Relaxed surfaces of BaCs2Ga4Zn4Sb8O32 (P-4)

Miller indices refer to the conventional cell with roughly a = 10.3 Å, c = 6.2 Å. A slab's termination, or an adsorbate's site, needn't be the most stable one. Unless it was free, the lattice is the bulk crystal's, which may come from another functional.

A (112) slab (4 Ba, 8 Cs, 16 Ga, 128 O, 32 Sb and 16 Zn atoms), relaxed in r2SCAN with the first 92 atoms held:
204
Lattice="14.5552 0 0 0 15.8217 0 0 0 29.9132" pbc="T T F"
O 9.977 2.398 12.454
O 2.825 10.271 12.507
Sb 3.507 6.046 12.599
O 7.674 9.864 12.614
Sb 10.688 13.93 12.613
O 0.406 2.039 12.666
O 12.542 9.688 12.747
O 5.209 1.649 12.766
O 2.757 13.063 12.89
O 9.985 5.229 13.041
Ga 13.129 0.825 13.144
Ga 8.704 0.994 13.072
Ba 0 4.863 13.104
Zn 5.801 8.767 13.127
Zn 1.477 8.871 13.083
O 11.798 12.42 13.164
O 4.57 4.565 13.324
O 2.069 0.151 13.404
O 14.159 7.741 13.519
O 9.291 7.96 13.484
Sb 11.048 3.679 13.607
Sb 3.867 11.619 13.598
O 6.872 15.63 13.616
O 4.453 7.382 13.738
O 11.856 15.229 13.729
O 10.037 10.696 13.896
Zn 3.583 14.74 13.95
O 2.741 2.851 14.048
Ga 10.825 6.781 13.966
O 7.639 2.338 14.086
O 12.334 2.31 14.105
O 2.427 5.828 14.334
O 0.35 10.27 14.261
O 5.056 10.269 14.264
Sb 8.534 9.635 14.439
O 9.762 13.762 14.412
Sb 1.286 1.637 14.479
Cs 7.278 5.472 14.532
Cs 0 13.381 14.528
Sb 5.991 1.394 14.583
Sb 13.299 9.216 14.618
O 12.129 5.082 14.652
O 4.793 13.033 14.723
O 14.194 0.625 14.816
O 9.499 0.659 14.809
O 11.796 8.089 15.007
O 6.928 8.648 14.952
O 2.222 8.651 14.954
Ga 3.73 4.157 15.085
Zn 10.973 12.023 15.108
O 4.536 0.242 15.159
O 2.7 11.525 15.307
O 10.102 3.576 15.36
O 0.396 3.169 15.467
Sb 3.411 7.235 15.466
O 7.684 11.165 15.519
Sb 10.784 15.173 15.451
O 5.264 2.992 15.6
O 12.487 10.775 15.619
O 10.035 6.368 15.743
Zn 8.754 2.176 15.936
Ga 1.426 10.12 15.925
O 2.708 14.355 15.894
Zn 13.079 2.072 15.98
O 4.52 5.725 16.017
Ga 5.851 9.952 15.997
Ba 7.278 13.99 15.957
O 11.847 13.691 16.177
O 2.013 1.265 16.337
O 9.346 9.277 16.257
O 6.882 1.045 16.372
Sb 11.145 4.924 16.451
O 14.149 8.935 16.469
Sb 3.771 12.806 16.46
O 11.73 0.687 16.591
O 4.578 8.534 16.582
O 2.759 4.001 16.749
Ga 3.547 0.086 16.819
Zn 10.86 8.045 16.803
O 0.361 11.465 16.939
O 10.019 11.978 16.901
O 5.057 11.436 16.958
O 7.627 3.575 17.114
O 12.333 3.574 17.117
O 9.704 14.955 17.187
Sb 1.256 2.94 17.292
O 2.484 7.067 17.265
Sb 8.564 10.764 17.332
Cs 7.278 6.686 17.381
Sb 13.269 10.521 17.436
Cs 0 14.598 17.385
Sb 6.021 2.521 17.471
O 9.306 7.583 7.257
O 10.073 11.227 8.717
Sb 8.343 7.54 8.774
O 6.599 6.81 8.98
O 9.337 13.987 9.15
Zn 11.182 9.855 9.528
O 10.038 1.243 9.663
O 2.54 9.211 9.692
O 7.939 9.121 9.83
Sb 10.575 12.726 9.794
O 0.064 0.64 9.922
O 12.426 8.547 9.9
O 10.334 4.116 9.956
O 3.22 12.104 9.974
Zn 8.843 15.595 10.214
O 9.282 6.925 10.438
Ga 5.709 7.473 10.476
Ga 1.361 8.016 10.534
Zn 13.08 15.537 10.505
O 11.896 11.476 10.565
Ba 7.224 11.921 10.606
O 6.914 14.612 10.599
Sb 10.957 2.487 10.733
O 14.492 6.813 10.749
O 5.22 9.278 10.726
Sb 3.646 10.385 10.743
Cs 0.116 12.176 10.728
O 1.978 14.667 10.681
Cs 7.123 4.062 10.846
O 11.695 14.158 10.808
O 2.741 1.64 11.013
O 4.605 6.184 11.002
Zn 10.848 5.562 11.14
Ga 3.326 13.591 11.175
O 10.127 9.595 11.28
O 7.627 1.204 11.401
O 12.263 1.227 11.412
O 0.295 9.315 11.37
Sb 1.269 0.487 11.464
Sb 13.251 8.133 11.576
Sb 8.639 8.439 11.619
O 9.635 12.561 11.574
Sb 6.114 0.038 11.806
O 2.369 4.681 11.81
O 12.063 3.897 11.912
O 6.941 7.464 11.92
O 4.904 11.666 11.893
O 2.384 7.52 11.995
O 4.542 14.765 12.041
O 9.49 15.346 12.136
Zn 3.318 3.005 12.187
O 11.823 6.907 12.227
O 14.173 15.315 12.199
Ga 11.114 10.844 12.304
O 4.913 14.17 17.463
O 12.006 6.377 17.558
O 2.266 9.826 17.614
O 6.865 9.769 17.685
O 14.188 1.961 17.78
Ga 10.903 13.328 17.799
O 4.52 1.388 17.86
Zn 3.693 5.275 17.947
O 9.414 1.813 18.023
O 11.951 9.251 18.012
O 7.705 12.338 18.092
O 9.997 4.753 18.179
Sb 10.796 0.52 18.316
Sb 3.496 8.471 18.268
O 2.792 12.69 18.258
O 5.314 4.142 18.458
O 0.545 4.449 18.478
Ba 14.525 7.075 18.512
O 12.368 12.058 18.475
O 2.75 15.384 18.511
Zn 1.523 11.315 18.605
Ga 8.651 3.41 18.695
Zn 5.997 11.698 18.663
Ga 13.003 3.07 18.949
O 4.636 7.062 18.991
O 9.393 10.081 19.004
O 2.183 2.471 19.092
O 11.346 14.632 19.098
O 6.876 2.171 19.211
O 9.762 7.397 19.164
Sb 11.169 6.07 19.345
O 14.267 10.485 19.307
Sb 4.039 14.133 19.297
O 11.864 1.596 19.441
Ga 10.848 9.033 19.551
O 4.245 9.722 19.662
Zn 3.871 1.324 19.76
O 2.799 5.287 19.824
O 2.077 8.217 19.758
O 12.27 4.639 19.899
O 5.018 12.665 19.974
O 12.118 7.553 20.143
O 7.949 4.286 20.172
Sb 6.062 3.734 20.275
Sb 1.323 3.805 20.258
Sb 12.9 11.496 20.325
O 14.171 2.819 20.441
Ga 4.124 6.275 20.644
Cs 7.196 8.603 20.616
O 4.392 15.451 20.591
O 11.598 10.276 20.846
O 4.683 2.67 20.971
O 5.632 5.405 21.144
Sb 3.037 9.195 21.124
O 13.554 12.915 21.238
Cs 13.48 0.092 21.434
O 3.91 7.68 21.876
O 2.122 10.536 21.922

A (102) slab (4 Ba, 8 Cs, 16 Ga, 128 O, 32 Sb and 16 Zn atoms), relaxed in r2SCAN with the first 90 atoms held:
204
Lattice="10.2921 0 0 0 21.4984 0 0 0 30.4878" pbc="T T F"
O 0.38 20.835 12.449
O 2.949 20.909 12.424
O 8.289 4.511 12.462
O 7.316 6.892 13.232
O 9.924 6.916 13.231
O 2.037 12.455 13.222
O 4.611 1.512 13.303
Zn 6.635 1.629 13.287
O 2.003 1.775 13.287
Sb 1.57 6.824 13.341
Ga 6.646 12.319 13.301
O 8.863 11.951 13.374
O 4.661 12.148 13.371
O 3.444 17.128 13.39
Sb 1.523 17.488 13.37
O 7.343 17.649 13.406
O 9.912 17.725 13.386
O 8.815 1.193 13.462
O 3.487 6.453 13.544
Sb 6.903 5.083 13.868
Zn 1.569 10.38 13.892
Sb 6.992 15.786 13.879
Ga 1.629 21.14 13.892
O 3.522 14.667 14.129
O 8.606 9.471 14.185
O 8.479 20.164 14.168
Ba 0 3.579 14.32
O 3.509 3.954 14.29
Cs 5.146 8.954 14.322
O 6.77 13.94 14.348
Cs 5.146 19.702 14.318
O 1.814 19.234 14.448
O 6.783 3.25 14.503
O 1.686 8.447 14.494
Sb 3.389 2.076 14.774
Zn 8.723 7.528 14.751
Sb 3.3 12.869 14.758
Ga 8.663 18.268 14.758
O 6.848 11.48 15.091
O 2.976 0.216 15.244
O 1.429 5.932 15.188
O 0.368 0.196 15.256
Sb 8.722 0.334 15.297
O 6.806 0.754 15.261
O 8.255 5.428 15.34
Ga 3.647 5.585 15.33
O 5.632 5.767 15.294
Sb 8.769 11.169 15.274
O 5.681 16.384 15.299
O 1.477 16.738 15.256
O 0.38 10.98 15.418
O 2.949 11.055 15.393
O 8.289 16.155 15.431
Zn 3.657 16.277 15.351
O 2.037 2.601 16.192
O 7.316 18.536 16.201
O 9.924 18.56 16.201
O 8.863 2.097 16.344
O 4.661 2.294 16.341
Ga 6.646 2.465 16.27
Sb 1.523 7.634 16.34
O 4.611 13.156 16.272
Zn 6.635 13.273 16.256
O 2.003 13.419 16.256
Sb 1.57 18.468 16.311
O 3.444 7.273 16.359
O 7.343 7.795 16.376
O 9.912 7.871 16.355
O 8.815 12.837 16.432
O 3.487 18.097 16.513
Sb 6.992 5.932 16.848
Sb 6.903 16.727 16.837
Zn 1.569 0.525 16.861
Ga 1.629 11.285 16.862
O 3.522 4.813 17.098
O 8.479 10.309 17.137
O 8.606 21.115 17.155
O 6.77 4.085 17.317
Cs 5.146 9.848 17.287
Ba 0 15.223 17.29
O 3.509 15.598 17.26
Cs 5.146 20.598 17.292
O 1.814 9.38 17.417
O 6.783 14.894 17.472
O 1.686 20.091 17.463
Sb 3.3 3.014 17.727
Ga 8.663 8.414 17.727
Sb 3.389 13.72 17.743
Zn 8.723 19.172 17.721
O 6.848 1.626 18.061
O 3.414 11.626 7.272
O 8.409 18.38 8.379
Sb 3.113 11.086 8.961
O 7.086 20.843 8.982
O 1.753 15.227 9.233
Ga 8.476 16.739 9.202
O 0.371 19.96 9.298
O 2.4 9.393 9.444
O 5.494 14.731 9.373
Sb 8.779 19.995 9.407
Zn 3.656 14.855 9.539
O 8.299 14.887 9.495
Cs 4.912 19.045 10.115
O 7.127 2.613 10.198
O 4.643 11.397 10.228
Ga 6.731 0.648 10.32
O 2.094 0.671 10.344
O 7.768 5.958 10.32
O 2.054 12.033 10.284
O 9.979 16.969 10.294
O 8.851 0.334 10.504
O 4.901 0.662 10.485
Zn 6.668 11.561 10.516
Sb 1.563 16.649 10.493
O 7.097 16.981 10.457
O 8.597 11.277 10.571
O 3.512 16.521 10.704
Cs 4.913 7.712 10.803
Sb 6.758 15.044 10.77
Zn 1.45 20.445 10.862
Sb 7.131 4.294 10.955
O 3.568 3.085 11.146
O 8.456 8.559 11.224
Ga 1.704 9.352 11.189
Ba 10.001 13.448 11.256
O 8.466 19.368 11.273
O 3.595 13.923 11.37
O 6.736 13.222 11.525
O 1.681 18.377 11.512
Sb 3.415 1.223 11.628
O 1.861 7.62 11.601
Sb 3.404 12.066 11.814
Ga 8.615 6.894 11.876
Zn 8.629 17.419 11.868
O 6.87 0.045 12.157
O 5.712 4.713 12.224
O 0.376 10.174 12.192
O 3.077 10.178 12.201
Sb 8.678 10.204 12.211
O 6.717 10.622 12.337
O 8.203 15.34 12.342
O 1.368 15.796 12.265
Sb 8.782 21.052 12.307
Zn 3.127 4.365 12.412
Ga 3.748 15.506 12.423
O 5.63 15.65 12.396
O 1.369 5.029 12.579
O 1.378 17.5 18.045
Sb 8.785 1.455 18.209
O 1.467 6.874 18.212
O 2.925 11.826 18.237
Ga 3.468 17.188 18.195
O 2.961 1.128 18.267
O 8.34 6.319 18.293
Zn 3.691 6.399 18.306
O 5.711 6.467 18.311
O 0.334 11.769 18.252
Sb 8.721 11.901 18.271
O 6.818 12.319 18.348
O 5.508 17.29 18.318
O 8.1 17.19 18.439
O 0.325 0.928 18.548
O 1.88 14.23 18.884
O 9.968 8.886 19.037
O 7.303 8.664 19.128
Ga 6.448 14.024 19.1
Zn 6.73 3.542 19.215
O 2.066 3.588 19.202
Sb 1.562 8.605 19.219
O 4.661 13.823 19.216
Sb 1.404 19.244 19.244
O 4.648 3.177 19.255
O 3.478 8.265 19.433
O 9.822 19.214 19.385
O 8.765 2.865 19.458
O 8.818 13.592 19.454
O 3.141 18.373 19.627
Zn 1.558 12.46 19.677
Ga 1.807 1.018 19.753
Ba 10.047 5.263 19.949
Sb 6.964 6.832 19.928
Sb 6.742 17.14 19.869
O 8.643 11.058 20.196
O 3.392 5.72 20.31
O 1.877 20.734 20.335
O 7.054 4.976 20.423
O 6.77 15.358 20.423
Zn 8.721 9.082 20.533
O 1.761 10.147 20.533
Sb 3.398 3.68 20.745
O 1.152 7.588 20.943
O 6.545 18.595 20.93
Ga 3.905 7.349 21.038
O 8.514 7.262 21.046
Cs 5.314 10.832 21.054
O 2.537 1.852 21.179
O 5.678 7.557 21.17
Sb 9.102 12.697 21.219
O 0.656 12.737 21.399
Cs 4.384 20.478 21.788
Sb 1.535 9.054 22.153
O 7.679 12.95 22.316
O 3.293 8.41 22.491
O 0.222 9.665 23.239

A (211) slab (3 Ba, 6 Cs, 12 Ga, 96 O, 24 Sb and 12 Zn atoms), relaxed in r2SCAN with the first 63 atoms held:
153
Lattice="12.0166 0 0 5.6136 14.7923 0 0 0 29.0773" pbc="T T F"
Sb 11.525 4.123 12.242
Zn 12.284 7.204 12.321
O 9.63 4.782 12.542
O 15.311 12.103 12.624
Sb 3.758 7.226 12.715
O 10.481 10.386 12.654
O 9.224 14.268 12.715
O 10.374 0.041 12.821
O 4.456 5.322 12.754
O 15.062 9.086 12.815
Sb 9.883 12.322 12.76
O 10.259 7.548 12.951
Sb 8.516 0.635 13.236
Ga 13.42 12.379 13.173
Zn 12.098 0.884 13.475
O 11.584 12.909 13.495
O 6.579 1.127 13.582
O 11.382 2.778 13.638
O 6.72 13.791 13.57
O 7.074 3.896 13.679
O 11.905 5.487 13.694
Cs 6.018 10.73 13.663
Zn 6.345 5.778 13.848
O 5.354 7.702 13.752
O 12.459 8.556 13.819
Sb 10.003 6.029 14.154
Ga 10.63 9.084 14.157
O 13.821 13.887 14.412
O 8.088 6.599 14.479
O 8.973 12.395 14.533
O 1.927 1.393 14.619
Ba 2.412 4.286 14.586
O 2.857 7.138 14.561
Sb 14.132 9.056 14.612
Sb 8.321 14.311 14.563
O 8.723 9.371 14.658
O 13.588 11.055 14.654
O 8.798 1.898 14.798
Sb 6.84 2.54 15.016
Zn 11.77 14.255 15.005
Ga 10.508 2.751 15.368
O 4.907 3.105 15.432
O 9.855 4.571 15.391
O 4.294 0.121 15.455
O 11.398 0.976 15.523
O 3.804 9.471 15.503
Cs 16.436 12.635 15.509
O 5.376 5.892 15.63
O 10.291 7.424 15.637
Ga 4.738 7.722 15.647
O 10.953 10.358 15.582
Sb 8.324 7.938 15.938
Zn 9.083 11.019 16.017
O 6.428 8.598 16.238
O 6.496 1.127 16.32
O 12.425 3.292 16.412
O 13.271 9.138 16.45
Sb 12.573 11.041 16.411
O 7.28 14.201 16.351
Sb 1.068 1.345 16.456
O 7.173 3.856 16.517
O 11.86 12.902 16.512
O 7.058 11.363 16.647
O 5.139 2.807 8.16
Zn 3.521 3.351 8.944
O 6.947 11.172 8.982
O 6.25 5.252 9.143
Cs 9.99 6.374 9.128
O 7.338 1.493 9.189
Sb 6.679 3.289 9.197
O 1.502 3.762 9.293
O 9.947 10.277 9.647
Zn 8.79 11.837 9.831
O 15.578 12.172 9.763
Sb 5.383 11.497 9.904
O 10.204 0.175 9.959
O 8.463 3.763 9.991
O 8.369 13.685 10
Zn 9.1 1.714 10.11
O 3.044 1.789 10.078
O 3.615 4.97 10.062
Ba 5.103 0.258 10.38
Sb 1.283 2.263 10.574
Ga 13.895 5.151 10.698
O 11.374 2.77 10.815
O 11.971 8.572 10.775
Sb 5.347 5.383 10.904
O 4.83 10.018 10.895
Sb 11.417 10.365 10.895
O 5.886 3.393 11.012
O 12.008 5.543 10.974
O 4.804 7.273 11.041
O 10.794 12.361 10.996
O 5.616 12.962 11.177
Cs 7.719 8.548 11.328
Sb 15.631 13.618 11.258
Zn 14.99 10.489 11.433
O 13.123 11.083 11.598
Ga 7.423 13.742 11.583
O 1.023 0.727 11.674
O 7.062 5.668 11.838
O 13.708 14.064 11.767
Ga 7.923 3.917 11.929
O 14.133 6.574 11.921
O 8.175 11.858 11.937
O 8.632 2.125 12.009
O 1.551 3.652 12.039
Sb 5.315 4.416 16.902
Ga 4.679 1.235 16.989
Zn 8.908 4.69 17.048
O 3.303 4.848 17.208
O 2.785 1.709 17.278
O 9.881 2.877 17.287
O 8.196 6.52 17.307
O 8.669 9.287 17.434
O 14.169 11.644 17.379
O 3.981 7.777 17.484
Cs 8.97 0.084 17.61
Ga 7.461 12.89 17.647
Zn 14.981 9.478 17.687
Sb 6.776 9.72 17.897
O 9.211 12.381 17.947
O 4.832 10.382 18.013
O 4.895 2.874 18.123
O 12.168 1.401 18.229
O 10.946 5.241 18.19
O 11.566 10.974 18.163
Sb 11.525 3.256 18.277
Ba 11.585 8.252 18.331
Sb 11.054 12.952 18.294
O 5.038 0.008 18.442
Zn 2.911 3.218 18.443
O 5.469 5.598 18.5
O 5.861 13.329 18.521
Sb 3.581 6.264 18.56
O 13.691 6.712 18.667
Ga 7.863 6.888 19.103
O 13.229 3.768 19.195
O 6.672 8.261 19.164
Ga 13.697 11.498 19.238
O 13.937 9.728 19.339
Sb 5.081 11.797 19.306
O 6.823 10.986 19.553
O 12.538 12.947 19.569
O 8.223 5.117 19.763
O 9.607 7.245 19.827
O 10.513 3.422 20.014
Sb 10.167 5.376 19.98
Ga 13.334 5.446 20.005
O 15.435 12.266 19.999
Cs 6.936 2.478 20.103
O 3.196 5.38 20.255
O 11.806 5.858 20.917

A (121) slab (3 Ba, 6 Cs, 12 Ga, 96 O, 24 Sb and 12 Zn atoms), relaxed in r2SCAN with the first 53 atoms held:
153
Lattice="12.0166 0 0 -5.6136 14.7923 0 0 0 27.2868" pbc="T T F"
Sb -1.188 7.254 11.704
Sb 5.176 11.821 11.886
Ga 1.509 12.179 12.086
O 2.095 14.079 12.088
O 0.608 0.131 12.158
O 0.634 10.451 12.168
O 6.677 5.004 12.289
O 0.727 7.598 12.263
O 7.149 2.079 12.41
O 7.109 12.255 12.438
Zn 2.659 0.735 12.506
Sb 6.108 0.295 12.577
O -0.409 13.24 12.593
Cs -0.405 3.098 12.722
O 5.958 7.696 12.8
Zn 8.548 5.46 12.937
Sb 5.058 5.855 12.946
O 4.042 4.099 13.015
O -1.476 8.781 13.052
O 4.521 1.207 13.15
O 4.844 13.363 13.154
O -1.444 6.101 13.26
Ga 4.078 8.801 13.349
O 4.943 10.528 13.283
O 3.461 6.906 13.39
Sb 0.491 9.099 13.556
Ba -2.412 11.447 13.645
Sb 6.702 13.797 13.735
O 2.161 12.261 13.904
O 9.434 1.301 14.002
Zn 3.12 14.044 13.976
O 2.319 2.103 14.128
O 8.373 7 14.241
O 2.387 9.419 14.205
O -3.377 14.158 14.215
Sb 7.747 2.246 14.342
O 6.888 0.411 14.448
Ga 4.21 2.661 14.386
O 8.658 4.02 14.359
Cs 1.194 5.003 14.567
Sb 6.7 7.809 14.715
O 7.56 9.648 14.738
O 5.77 6.014 14.802
Ga -1.815 7.355 14.758
O 0.017 0.606 14.948
O 6.047 2.999 14.905
O 0.112 10.593 14.874
O 0.092 7.865 15.029
O 5.011 8.713 15.102
Zn 5.671 10.757 15.16
O 6.64 12.541 15.217
Sb 2.014 11.07 15.401
Sb 1.975 0.845 15.582
Cs 1.209 12.239 7.47
O -1.569 10.093 8.088
Sb 2.159 7.968 8.171
O 9.364 6.807 8.392
O 3.573 1.459 8.518
O 4.03 11.176 8.468
O 9.748 3.866 8.621
O -1.65 12.836 8.765
O 3.961 8.354 8.857
Ga -2.249 8.481 8.873
Zn 5.778 11.755 8.943
O -4.396 12.304 8.994
Sb -2.806 11.237 9.088
O 2.775 4.048 9.246
O 0.887 0.52 9.332
Sb 1.958 2.101 9.301
O 0.38 3.263 9.277
O 1.718 9.632 9.262
Zn 5.243 1.78 9.39
O 8.268 9.529 9.353
O 7.071 2.264 9.517
O 1.662 6.686 9.508
O 7.287 5.192 9.577
Sb 9.232 5.328 9.713
Ga 0.896 4.972 9.851
Cs 9.707 1.085 10.046
Sb 3.59 10.016 9.969
Ba 6.437 7.631 10.093
O -0.955 8.521 10.223
Zn 0.041 10.202 10.328
O 0.585 12.198 10.317
O -0.804 5.688 10.449
O 5.591 13.109 10.417
O 5.512 10.348 10.545
O 5.411 0.18 10.63
Sb -1.094 13.2 10.631
Ga -4.654 13.896 10.559
O 5.14 3.245 10.66
Ga 7.032 3.679 10.843
O -1.975 11.336 10.87
Sb 3.471 4.059 11.087
O 4.328 5.883 11.066
O 8.981 6.873 11.134
O 2.518 2.279 11.186
O 3.246 11.58 11.241
O -2.81 13.959 11.16
O 8.928 4.117 11.31
O 1.776 4.964 11.544
Zn 2.488 6.99 11.492
O 3.407 8.787 11.499
Ga 10.317 1.191 15.738
O -1.162 3.097 15.75
O 3.82 3.947 15.851
O 3.812 14.24 15.92
O -2.064 8.798 16.01
O 3.856 1.246 16.107
O -1.749 5.875 16.103
O 3.878 11.409 16.06
Zn 5.795 4.41 16.246
O 8.356 2.268 16.29
Sb 9.226 4.1 16.262
O -2.697 11.499 16.353
Sb -3.672 9.694 16.618
O 7.344 7.944 16.697
Zn -0.146 8.91 16.729
O 1.612 2.357 16.849
O 1.609 12.585 16.76
O 7.58 5.038 16.851
O 1.605 9.903 16.965
O -3.996 14.355 16.994
O 6.765 10.776 17.099
Ga 7.203 12.645 17.078
Ba 6.221 0.558 17.228
Sb 3.594 12.918 17.345
Zn -0.11 3.086 17.494
Cs 3.24 7.058 17.51
O 11.002 1.295 17.596
Sb 3.48 2.857 17.55
O 5.409 3.12 17.728
Sb -1.14 6.029 18.028
Ga 7.6 6.51 18.027
O 5.509 13.163 18.007
O 9.924 4.186 18.089
O -0.032 7.548 18.07
O -1.101 13.377 18.101
O 0.357 4.812 18.16
Ga 1.333 11.258 18.237
Sb -2.001 11.686 18.199
O -2.923 9.938 18.439
Zn -2.69 14.504 18.475
O 2.845 4.341 18.561
O 3.283 14.449 18.601
O -0.344 10.813 18.732
O 9.265 6.763 18.767
O 2.998 11.725 18.817
O -3.601 12.642 18.81
O 3.5 1.428 18.875
O 6.117 6.885 18.92
Sb 10.751 0.1 19.064
Cs 6.205 9.676 19.82
